Relaxed structures: K4ZnSb2

Films of K4ZnSb2 with (10-10) faces were cut to different thicknesses. Each has the bulk's composition, and bare surfaces. Indices refer to the conventional cell of the ordered crystal (R-3m). The in-plane lattice was held at the bulk's, and all atoms relaxed.

K4ZnSb2 (R-3m), relaxed in r2SCAN+D3(BJ):
{"group": "R-3m", "cell": {"a": 5.936, "c": 28.604}, "sites": [["K", "6c", 0, 0, 0.2085], ["K", "6c", 0, 0, 0.3801], ["Sb", "6c", 0, 0, 0.0861], ["Zn", "3a", 0, 0, 0]]}

The (10-10) surface of K4ZnSb2 (R-3m), 5.1 Å film, relaxed in r2SCAN:
21
Lattice="28.8169 0 0 0 6.002 0 0 0 16.4285" pbc="T T F"
K 28.646 3.001 4.406
K 4.137 0 6.023
K 8.694 3.001 6.349
K 23.449 3.001 6.383
Sb 2.572 3.001 6.53
Sb 26.626 3.001 7.354
Zn 0.31 3.001 7.45
Sb 7.196 0 7.637
K 13.775 3.001 7.779
K 28.346 0 7.922
Zn 9.606 0 8.214
K 19.682 0 8.507
K 5.436 3.001 8.649
Sb 12.016 0 8.792
Zn 18.901 3.001 8.978
Sb 21.402 3.001 9.075
Sb 16.639 3.001 9.899
K 24.579 3.001 10.045
K 10.517 3.001 10.08
K 15.074 0 10.405
K 19.382 3.001 12.023

The (10-10) surface of K4ZnSb2 (R-3m), 5.1 Å film, relaxed in PBEsol:
21
Lattice="28.5816 0 0 0 5.9384 0 0 0 16.4285" pbc="T T F"
K 28.426 2.969 4.461
K 4.089 0 6.029
K 8.604 2.969 6.34
K 23.251 2.969 6.401
Sb 2.562 2.969 6.53
Sb 26.397 2.969 7.36
Zn 0.318 2.969 7.494
Sb 7.13 0 7.59
K 13.649 2.969 7.807
K 28.033 0 7.914
Zn 9.527 0 8.214
K 19.603 0 8.514
K 5.406 2.969 8.622
Sb 11.925 0 8.839
Zn 18.736 2.969 8.935
Sb 21.239 2.969 9.069
Sb 16.492 2.969 9.898
K 24.385 2.969 10.028
K 10.451 2.969 10.089
K 14.965 0 10.399
K 19.21 2.969 11.968

The (10-10) surface of K4ZnSb2 (R-3m), 5.1 Å film, relaxed in r2SCAN+D3(BJ):
21
Lattice="28.6064 0 0 0 5.935 0 0 0 16.4285" pbc="T T F"
K 28.404 2.967 4.376
K 4.156 0 5.937
K 8.635 2.967 6.37
K 23.273 2.967 6.382
Sb 2.575 2.967 6.451
Zn 0.33 2.967 7.399
Sb 26.437 2.967 7.359
Sb 7.121 0 7.686
K 13.721 2.967 7.761
K 28.187 0 7.959
Zn 9.535 0 8.214
K 19.491 0 8.469
Sb 11.95 0 8.742
K 5.349 2.967 8.668
Zn 18.741 2.967 9.029
Sb 21.24 2.967 9.07
Sb 16.496 2.967 9.978
K 24.404 2.967 10.046
K 10.435 2.967 10.058
K 14.915 0 10.492
K 19.273 2.967 12.053

The (10-10) surface of K4ZnSb2 (R-3m), 6.9 Å film, relaxed in r2SCAN:
28
Lattice="28.8169 0 0 0 6.002 0 0 0 18.1428" pbc="T T F"
K 1.666 3.001 5.194
K 24.231 3.001 5.175
Sb 21.038 3.001 5.693
Zn 18.71 3.001 6.483
K 27.577 0 6.597
K 19.887 0 7.346
K 4.222 0 7.55
Sb 16.578 3.001 7.666
K 8.436 3.001 8.007
Sb 26.356 3.001 8.03
K 13.269 3.001 8.207
Zn 28.8 3.001 8.398
Sb 2.471 3.001 8.642
K 22.444 3.001 8.964
K 15.978 0 9.179
Sb 7.134 0 9.5
Zn 9.622 0 9.745
K 25.153 0 9.936
K 1.169 0 10.136
Sb 12.067 0 10.113
Sb 21.845 0 10.476
K 5.383 3.001 10.593
K 18.535 3.001 10.797
K 10.845 3.001 11.546
Zn 19.712 0 11.659
Sb 17.385 0 12.45
K 7.94 0 12.949
K 14.191 0 12.968

The (10-10) surface of K4ZnSb2 (R-3m), 6.9 Å film, relaxed in PBEsol:
28
Lattice="28.5816 0 0 0 5.9384 0 0 0 18.1428" pbc="T T F"
K 1.674 2.969 5.216
K 24.027 2.969 5.226
Sb 20.857 2.969 5.694
Zn 18.543 2.969 6.512
K 27.329 0 6.573
K 19.769 0 7.361
K 4.215 0 7.535
Sb 16.412 2.969 7.693
Sb 26.124 2.969 8.009
K 8.355 2.969 8.085
K 13.144 2.969 8.259
Zn 28.568 2.969 8.364
Sb 2.474 2.969 8.6
K 22.234 2.969 8.954
K 15.875 0 9.189
Sb 7.053 0 9.543
Zn 9.541 0 9.778
K 24.965 0 9.883
K 1.172 0 10.058
Sb 11.985 0 10.134
Sb 21.697 0 10.45
K 5.312 2.969 10.607
K 18.34 2.969 10.782
Zn 19.566 0 11.631
K 10.78 2.969 11.57
Sb 17.252 0 12.449
K 7.853 0 12.927
K 14.081 0 12.917

The (10-10) surface of K4ZnSb2 (R-3m), 6.9 Å film, relaxed in r2SCAN+D3(BJ):
28
Lattice="28.6064 0 0 0 5.935 0 0 0 18.1428" pbc="T T F"
K 1.617 2.967 5.221
K 24.107 2.967 5.159
Sb 20.915 2.967 5.689
Zn 18.582 2.967 6.45
K 27.379 0 6.652
K 19.693 0 7.395
K 4.172 0 7.546
Sb 16.472 2.967 7.668
K 8.373 2.967 7.943
K 13.157 2.967 8.13
Sb 26.126 2.967 8.094
Zn 28.569 2.967 8.451
Sb 2.449 2.967 8.673
K 22.335 2.967 8.93
K 15.807 0 9.213
Sb 7.086 0 9.47
Zn 9.573 0 9.692
Sb 12.016 0 10.049
K 24.984 0 10.013
K 1.162 0 10.2
Sb 21.67 0 10.475
K 5.363 2.967 10.597
K 18.448 2.967 10.748
K 10.763 2.967 11.491
Zn 19.56 0 11.692
Sb 17.227 0 12.454
K 7.919 0 12.922
K 14.035 0 12.984

The (10-10) surface of K4ZnSb2 (R-3m), 8.6 Å film, relaxed in r2SCAN:
35
Lattice="28.8169 0 0 0 6.002 0 0 0 19.8571" pbc="T T F"
K 19.527 0 5.547
K 13.648 3.001 5.788
K 24.941 3.001 5.939
K 8.723 3.001 6.292
Sb 21.768 3.001 6.604
Zn 19.305 3.001 6.728
Sb 16.875 3.001 6.9
Sb 12.232 0 7.464
Zn 9.788 0 7.938
Sb 7.286 0 8.069
K 15.811 0 8.125
K 28.111 0 8.108
K 22.784 0 8.329
K 4.94 3.001 8.64
Sb 26.545 3.001 8.895
K 12.228 3.001 9.367
K 20.254 3.001 9.8
Zn 0 3.001 9.929
K 8.563 3.001 10.057
K 16.588 3.001 10.49
Sb 2.272 3.001 10.962
K 23.877 3.001 11.217
K 6.033 0 11.528
K 0.706 0 11.749
K 13.006 0 11.732
Sb 21.531 0 11.788
Zn 19.029 0 11.919
Sb 16.585 0 12.393
Sb 11.942 3.001 12.957
Zn 9.512 3.001 13.129
Sb 7.048 3.001 13.253
K 20.094 3.001 13.565
K 3.876 3.001 13.918
K 15.169 3.001 14.069
K 9.289 0 14.31

The (10-10) surface of K4ZnSb2 (R-3m), 8.6 Å film, relaxed in PBEsol:
35
Lattice="28.5816 0 0 0 5.9384 0 0 0 19.8571" pbc="T T F"
K 19.455 0 5.59
K 13.534 2.969 5.839
K 24.755 2.969 5.984
K 8.668 2.969 6.338
Zn 19.155 2.969 6.742
Sb 21.62 2.969 6.656
Sb 16.731 2.969 6.902
Sb 12.186 0 7.513
Zn 9.743 0 7.975
Sb 7.241 0 8.072
K 15.728 0 8.14
K 27.798 0 8.136
K 22.616 0 8.372
K 4.931 2.969 8.626
Sb 26.287 2.969 8.946
K 12.167 2.969 9.396
K 20.081 2.969 9.793
Zn 0 2.969 9.929
K 8.501 2.969 10.064
K 16.414 2.969 10.461
Sb 2.295 2.969 10.911
K 23.65 2.969 11.231
K 5.966 0 11.485
K 0.784 0 11.721
K 12.854 0 11.717
Sb 21.341 0 11.785
Zn 18.838 0 11.883
Sb 16.396 0 12.344
Sb 11.85 2.969 12.955
Zn 9.426 2.969 13.115
Sb 6.961 2.969 13.201
K 19.913 2.969 13.519
K 3.827 2.969 13.873
K 15.048 2.969 14.018
K 9.127 0 14.267

The (10-10) surface of K4ZnSb2 (R-3m), 8.6 Å film, relaxed in r2SCAN+D3(BJ):
35
Lattice="28.6064 0 0 0 5.935 0 0 0 19.8571" pbc="T T F"
K 19.355 0 5.562
K 13.51 2.967 5.817
K 24.763 2.967 5.894
K 8.662 2.967 6.315
Sb 21.615 2.967 6.615
Zn 19.158 2.967 6.766
Sb 16.728 2.967 6.89
Sb 12.109 0 7.498
Zn 9.671 0 7.987
Sb 7.173 0 8.09
K 27.995 0 8.077
K 15.677 0 8.164
K 22.702 0 8.321
K 4.867 2.967 8.649
Sb 26.36 2.967 8.85
K 12.104 2.967 9.4
K 20.157 2.967 9.807
Zn 0 2.967 9.929
K 8.45 2.967 10.05
K 16.503 2.967 10.457
Sb 2.246 2.967 11.007
K 23.74 2.967 11.208
K 5.904 0 11.536
K 12.929 0 11.694
K 0.612 0 11.781
Sb 21.434 0 11.767
Zn 18.935 0 11.87
Sb 16.498 0 12.359
Sb 11.878 2.967 12.968
Zn 9.449 2.967 13.091
Sb 6.991 2.967 13.242
K 19.944 2.967 13.542
K 3.843 2.967 13.963
K 15.096 2.967 14.04
K 9.252 0 14.295
